Relaxed surfaces of Rb4SbBiLa2F16 (P1)

Miller indices refer to the conventional cell with roughly a = 7.6 Å, b = 15.9 Å, c = 7.8 Å, alpha = 90.0°, beta = 120.8°, gamma = 89.8°. A slab's termination, or an adsorbate's site, needn't be the most stable one. Unless it was free, the lattice is the bulk crystal's, which may come from another functional.

A (010) slab (2 Bi, 32 F, 4 La, 8 Rb and 2 Sb atoms), relaxed in r2SCAN with the first 17 atoms held:
48
Lattice="7.6126 0 0 -3.6444 6.6929 0 0 0 30.1891" pbc="T T F"
Bi -0.22 2.851 12.009
F 4.883 1.571 12.074
Sb 1.686 6.32 12.071
F 6.88 0.195 13.192
F 1.342 3.639 13.185
F 0.764 6.532 13.982
F -1.171 3.112 14.069
Rb 3.616 2.652 14.213
Rb -2.019 5.949 14.231
Rb 0.804 4.25 15.836
Rb 6.43 0.916 15.864
F 1.616 1.516 16.024
F 3.596 4.876 16.028
F 4.263 2.213 16.939
F -1.355 5.555 16.944
La 2.504 0.996 18.104
La 4.492 4.339 18.101
Rb -0.606 2.791 8.038
Rb 1.374 6.165 8.236
F 4.323 2.132 8.253
F -1.184 5.357 8.34
F 1.274 1.113 8.814
F 3.477 4.575 8.872
Sb 3.543 2.955 10.02
F 5.514 3.333 10.173
Bi -2.119 6.19 10.154
F 3.572 0.161 10.305
F 0.89 3.713 10.265
F 6.576 0.39 10.492
F 3.671 4.42 11.541
F 1.499 1.136 11.799
F -0.905 4.944 11.98
F 2.095 3.5 18.147
F 0.116 0.153 18.153
F -0.998 3.074 18.461
F 0.988 6.43 18.463
F 4.132 2.291 19.705
F -1.496 5.635 19.706
F 1.069 1.85 19.897
F 3.054 5.195 19.894
La 6.301 1 20.02
La 0.673 4.348 20.016
F -1.085 3.129 21.184
F 0.899 6.475 21.185
F 7.389 0.354 21.944
F 1.76 3.703 21.941
Rb 2.332 1.103 22.095
Rb 4.316 4.447 22.092

A (010) slab (2 Bi, 32 F, 4 La, 8 Rb and 2 Sb atoms), relaxed in r2SCAN with the first 16 atoms held:
48
Lattice="7.6126 0 0 -3.6444 6.6929 0 0 0 30.1647" pbc="T T F"
La 6.288 1.007 12.084
La 0.666 4.354 12.084
F -1.098 3.138 13.24
F 0.883 6.483 13.251
F 7.17 0.471 14.162
F 1.568 3.829 14.158
Rb 4.351 4.44 14.319
Rb 2.347 1.06 14.353
Rb -0.397 2.757 15.934
Rb 1.549 6.108 16.001
F 4.269 2.201 16.155
F -1.261 5.422 16.162
F 1.48 1.157 16.977
F 3.577 4.571 17.024
Sb 3.676 2.896 18.095
F 5.666 3.25 18.107
Rb 6.467 0.901 8.092
Rb 0.837 4.246 8.093
F 1.41 1.646 8.245
F 3.393 4.992 8.242
F 4.254 2.218 9.002
F -1.374 5.567 9.002
La 2.494 1.002 10.172
La 4.481 4.347 10.166
F 0.115 0.154 10.29
F 2.099 3.498 10.291
F -0.961 3.059 10.479
F 1.019 6.405 10.485
F 4.168 2.273 11.724
F -1.464 5.614 11.727
F 1.071 1.846 12.043
F 3.055 5.196 12.031
F 3.758 0.028 18.206
Bi -1.96 6.129 18.189
F 1.192 3.599 18.389
F 6.883 0.254 18.602
F 3.908 4.263 19.696
F 1.742 0.955 19.933
F -0.705 4.833 19.898
F 5.101 1.465 19.981
Bi -0.074 2.745 20.055
Sb 1.838 6.2 20.102
F 6.961 0.036 21.323
F 1.418 3.513 21.324
F 0.711 6.529 21.819
F -1.247 3.119 21.919
Rb 3.752 2.496 22
Rb -1.859 5.757 22.072

A (10-1) slab (4 Bi, 64 F, 8 La, 16 Rb and 4 Sb atoms), relaxed in r2SCAN with the first 42 atoms held:
96
Lattice="7.6126 0 0 0.1782 15.8699 0 0 0 30.0199" pbc="T T F"
F 5.124 5.858 12.383
Rb 5.991 3.235 12.497
F 5.363 8.728 12.507
La 2.32 0.965 12.564
La 6.327 14.97 12.587
Rb 2.64 12.731 12.681
F 3.202 3.047 13.087
F 2.841 7.417 13.233
F 3.09 10.063 13.419
F 3.939 15.02 13.429
F 7.404 7.102 13.514
F 0.559 2.141 13.773
F 0.618 10.855 13.77
F 0.858 15.297 13.854
Sb 1.541 8.946 13.994
Rb 1.225 4.893 14.131
Bi 5.331 7.084 14.099
Rb 5.448 11.108 14.351
F 5.808 0.664 14.643
F 6.112 13.824 14.728
F 6.027 5.059 14.816
F 2.73 0.932 15.069
F 6.558 8.861 15.377
F 3.45 12.912 15.413
F 3.253 5.926 15.662
Rb 4.027 3.221 15.809
La 0.342 0.988 15.91
F 3.565 8.54 15.906
La 4.347 14.989 15.936
Rb 0.659 12.724 16.04
F 1.244 3.065 16.422
F 0.823 7.233 16.591
F 1.196 10.077 16.668
F 1.949 15.037 16.776
F 5.342 7.018 16.976
F 6.19 2.151 17.119
F 6.296 10.964 17.189
F 6.487 15.313 17.21
Sb 3.352 7.007 17.329
Rb 6.891 4.847 17.483
Bi 7.247 8.906 17.464
Rb 3.47 11.111 17.648
F 6.454 0.483 8.29
F 1.916 0.955 8.28
F 3.102 14.471 8.424
F 7.585 13.079 8.512
F 0.078 5.798 8.701
Rb 0.133 3 8.893
Rb 4.77 12.46 9.103
F 0.346 8.453 9.221
La 4.144 0.627 9.268
La 0.781 15.013 9.25
F 5.063 2.727 9.392
F 4.614 7.26 9.689
F 5.33 9.894 10.014
F 5.803 14.818 10.193
Sb 7.575 6.849 10.329
Rb 3.437 4.701 10.433
F 2.873 10.804 10.423
Rb 0.148 11.001 10.408
F 2.562 2.085 10.521
F 1.931 6.894 10.466
F 2.776 15.241 10.818
Bi 3.782 8.804 10.873
F 0.405 4.848 11.18
F 0.122 0.642 11.289
F 0.462 13.781 11.352
F 4.73 0.917 11.718
F 1.086 8.959 12.091
F 5.435 12.865 12.195
F 3.79 0.674 17.894
F 4.019 13.784 18.048
F 3.94 5.126 18.112
F 0.805 1.055 18.408
F 4.937 9.049 19.009
F 1.464 12.996 19.138
La 2.346 15.125 19.147
La 5.882 1.041 19.232
F 1.122 6.065 19.155
Rb 1.94 3.426 19.308
F 1.281 8.892 19.386
Rb 6.179 12.936 19.467
F 6.854 3.03 19.87
F 4.215 2.269 20.21
F 7.688 15.302 20.219
F 3.465 7.362 20.313
F 4.401 15.261 20.303
F 4.092 10.955 20.492
F 6.305 7.527 20.654
F 6.623 10.258 20.739
Rb 4.936 4.869 20.836
Bi 1.412 7.224 20.954
Sb 4.985 9.121 20.964
Rb 1.513 11.161 21.203
F 2.292 5.359 21.641
F 2.296 8.853 22.196

A (100) slab (4 Bi, 64 F, 8 La, 16 Rb and 4 Sb atoms), relaxed in r2SCAN with the first 32 atoms held:
96
Lattice="7.7809 0 0 0.0038 15.8709 0 0 0 29.0624" pbc="T T F"
Rb 6.051 4.841 12.722
Rb 2.146 4.908 12.686
Sb 2.402 8.964 12.849
La 0.186 0.993 12.871
La 4.073 0.992 12.867
Bi 6.226 8.904 12.979
Rb 0.171 12.732 13.097
Rb 4.071 12.761 13.088
F 7.592 7.244 13.572
F 3.728 7.449 13.593
F 0.195 3.08 13.889
F 4.062 3.084 13.872
F 3.68 10.098 13.877
F 7.701 10.091 13.905
F 2.128 0.964 14.498
F 6.017 0.976 14.5
F 0.183 15.06 14.56
F 4.078 15.064 14.565
F 5.633 5.915 15.139
F 1.858 5.963 15.202
F 6.014 12.947 15.187
F 2.134 12.951 15.176
F 5.632 8.788 15.38
F 1.793 8.581 15.569
Rb 2.14 3.268 15.969
Rb 5.991 3.302 15.968
Sb 0.468 7.046 16.127
Bi 4.255 7.144 16.181
La 2.129 15.038 16.195
La 6.02 15.041 16.19
Rb 0.231 11.151 16.351
Rb 4.075 11.17 16.371
F 2.102 0.646 8.284
F 6.008 0.552 8.265
F 1.694 5.834 8.408
F 5.769 5.845 8.499
F 5.956 12.893 8.725
F 2.074 12.952 8.702
F 1.53 8.711 8.908
F 5.591 8.46 8.981
Rb 2.113 3.178 9.246
Rb 6.101 3.055 9.276
Sb 4.4 6.87 9.488
Rb 3.972 11.015 9.454
Rb 0.1 11.055 9.545
Bi 0.423 7.013 9.616
La 2.102 14.918 9.792
La 5.99 14.864 9.81
F 4.104 4.916 10.314
F 0.149 0.527 10.466
F 4.07 0.516 10.463
F 0.171 4.892 10.562
F 0.165 13.729 10.58
F 4.027 13.716 10.565
F 1.973 6.992 11.049
F 5.599 6.909 11.052
F 7.636 8.784 11.299
F 3.809 8.939 11.436
F 2.128 2.124 11.888
F 6.014 2.119 11.903
F 2.082 10.832 11.926
F 5.958 10.915 11.992
F 2.12 15.266 12.241
F 6.004 15.251 12.253
F 0.171 0.774 16.815
F 4.051 0.768 16.822
F 0.162 5.147 17.01
F 3.984 5.169 17.194
F 0.177 13.905 17.16
F 4.074 13.913 17.179
F 1.763 7.109 17.68
F 5.748 7.243 17.744
F 3.739 9.029 17.927
F 7.663 9.114 18.042
F 2.103 2.299 18.499
F 5.97 2.305 18.484
F 6.009 11.04 18.649
F 2.09 11.166 18.566
F 2.099 15.503 18.602
F 6.017 15.506 18.598
La 4.045 1.105 19.269
La 0.147 1.152 19.255
Bi 2.308 9.057 19.488
Sb 6.324 9.068 19.485
Rb 2.063 4.945 19.578
Rb 5.89 5.014 19.557
Rb 0.189 12.944 19.781
Rb 4.059 12.851 19.811
F 3.428 7.34 20.131
F 7.52 7.509 20.063
F 0.103 3.131 20.331
F 4.027 3.062 20.378
F 7.645 10.129 20.538
F 3.601 10.197 20.673
F 4.063 15.376 20.777
F 0.167 15.454 20.793

A (001) slab (4 Bi, 64 F, 8 La, 16 Rb and 4 Sb atoms), relaxed in r2SCAN with the first 42 atoms held:
96
Lattice="7.6208 0 0 -0.1742 15.8699 0 0 0 29.9649" pbc="T T F"
Rb 4.836 11.084 12.31
Rb 1.43 4.802 12.478
Bi 1.13 8.824 12.536
Bi 5.012 7.023 12.591
F 2.082 10.852 12.824
F 1.8 15.246 12.758
F 2.094 2.086 12.854
F 2.85 7.052 12.985
F 7.138 10.035 13.187
F 6.337 14.966 13.192
F 7.377 7.164 13.309
F 7.062 3.002 13.538
Rb 0.017 12.654 13.92
La 3.941 14.922 14.034
La 0.323 0.918 14.055
Rb 4.273 3.186 14.134
F 4.804 8.681 14.069
F 5.066 5.835 14.332
F 1.608 8.788 14.636
F 4.834 12.844 14.561
F 5.549 0.872 14.892
F 2.25 5.032 15.203
F 2.175 13.747 15.235
F 2.463 0.591 15.329
Rb 2.823 10.994 15.622
Rb 7.021 4.797 15.85
Sb 2.877 6.938 15.924
Sb 6.661 8.898 15.94
F -0.066 10.837 16.141
F 7.425 15.228 16.106
F 0.096 2.069 16.19
F 0.955 6.932 16.46
F 4.344 14.955 16.535
F 5.143 9.964 16.661
F 5.521 7.35 16.793
F 5.058 2.975 16.884
Rb 5.628 12.665 17.297
La 5.958 0.898 17.4
F 2.821 8.452 17.445
La 1.949 14.9 17.371
Rb 2.27 3.134 17.481
F 3.119 5.806 17.549
F 5.804 8.556 7.903
F 5.849 5.389 8.314
Rb 6.723 10.909 8.852
Sb 6.737 7.072 9.061
Rb 3.242 4.784 9.165
Sb 3.209 8.959 9.18
F 4.098 10.848 9.419
F 1.598 10.073 9.61
F 4.018 2.191 9.72
F 3.879 15.185 9.665
F 4.827 7.171 9.759
F 2.059 7.407 9.841
F 0.589 15.224 9.757
F 1.366 2.941 10.116
F 6.814 8.629 10.53
Rb 2.093 12.874 10.507
La 2.382 0.97 10.739
Rb 6.27 3.308 10.728
F 6.928 5.965 10.788
F 6.796 12.906 10.773
La 5.934 15.047 10.812
F 3.592 9.001 11.101
F 7.476 0.967 11.57
F 4.275 5.015 11.806
F 4.259 13.727 11.921
F 4.497 0.615 12.063
F 7.274 8.893 17.822
F 2.905 12.849 17.783
F 3.551 0.903 18.179
F 0.517 0.587 18.648
F 0.248 13.711 18.607
F 0.15 4.829 18.685
Bi 4.468 8.67 19.052
F 5.402 15.245 19.25
Rb 4.964 4.746 19.37
F 5.75 2.07 19.517
Bi 0.783 6.94 19.643
F 5.442 10.547 19.574
F 6.224 7.079 19.824
F 2.897 9.869 19.758
F 2.485 14.873 19.752
F 3.282 7.135 20.094
Rb 0.351 11.047 20.246
F 3.118 2.857 20.284
La 3.979 0.777 20.592
Rb 3.663 12.424 20.617
La -0.034 14.875 20.717
Rb 0.439 3.016 20.967
F 0.566 8.49 21.015
F 6.144 13.214 21.096
F 0.782 5.669 21.261
F 1.793 0.66 21.627
F 1.272 13.316 21.655
F 5.979 0.401 21.786
